Relaxed point defects in ErNaTi2O6 (Pmc21)

Each is one defect in a periodic cell, named by the atoms that it adds and removes. Nearby atoms may have rearranged, and its site needn't be the most stable one. Unless it was free, the lattice is the bulk crystal's, which may come from another functional.

One O vacancy (Er8Na8O47Ti16, net moment 2 μB), relaxed in r2SCAN:
79
Lattice="0 10.5356 0 7.6333 5.2678 -5.4296 -15.2665 -10.5356 0" pbc="T T T"
Ti -5.662 1.231 -5.394
Ti -2.006 1.267 -5.355
Ti 5.637 6.51 -5.354
Ti 5.657 11.795 -5.358
O 3.785 12.141 -5.4
O -3.816 1.677 -5.25
Ti -5.657 6.519 -5.344
Ti -1.991 6.526 -5.333
Ti 1.963 6.498 -5.346
O -3.816 6.946 -5.292
O 3.805 6.904 -5.304
Ti 1.924 11.843 -5.25
Er -7.645 -1.396 -5.069
Er -7.658 3.889 -5.072
Er -0.016 3.886 -5.088
Er 0.004 9.136 -5.083
O -5.553 -0.339 -4.399
O -2.071 -0.329 -4.411
O -2.108 4.927 -4.41
O 2.084 4.905 -4.413
O 5.545 4.938 -4.395
O 2.099 10.188 -4.433
O 5.534 10.22 -4.389
O -5.509 4.977 -4.345
O -9.116 -2.868 -3.879
O -6.206 -2.889 -3.86
O -9.093 2.39 -3.871
O -6.234 2.392 -3.867
O -1.415 2.385 -3.872
O 1.439 7.64 -3.866
O -1.443 7.652 -3.864
O 1.429 2.381 -3.835
O -7.647 -0.836 -2.863
O -7.606 4.507 -2.856
O -0.006 4.483 -2.892
Na 3.814 6.599 -2.861
O 0.006 9.735 -2.887
Na -3.801 1.333 -2.814
Na -3.849 6.568 -2.819
Na 3.831 11.872 -2.818
Ti -5.655 -1.271 -2.656
Ti -5.678 3.822 -2.708
O -11.45 -6.927 -2.568
Ti -9.607 -6.526 -2.613
O -11.462 -1.67 -2.581
O -3.813 -1.672 -2.589
Ti -9.635 -1.254 -2.637
Ti -1.979 -1.263 -2.647
Ti -1.946 4.032 -2.627
Ti 1.977 4.014 -2.619
Ti 1.959 9.277 -2.637
O -3.842 3.689 -2.497
Er -7.71 -3.838 -2.401
Er -7.674 1.343 -2.356
Er -0.006 6.674 -2.358
Er -0.023 1.383 -2.329
O -9.75 -4.926 -1.681
O -9.737 0.327 -1.683
O -5.561 0.315 -1.688
O -2.09 0.33 -1.689
O -2.07 5.619 -1.704
O 2.108 5.618 -1.686
O 2.091 10.864 -1.681
O -6.175 -2.482 -1.178
O -9.072 2.872 -1.155
O -1.448 2.886 -1.156
O 1.424 2.892 -1.15
O -9.084 -2.393 -1.147
O -6.199 2.879 -1.147
O -1.441 8.159 -1.148
O 1.435 8.162 -1.14
O -7.558 -4.515 -0.252
Na -11.465 -1.319 -0.15
O -7.646 0.794 -0.166
O -0.003 0.803 -0.151
O -0.01 6.061 -0.164
Na -11.444 -6.597 -0.111
Na -3.802 -1.354 -0.132
Na -3.792 3.898 -0.068
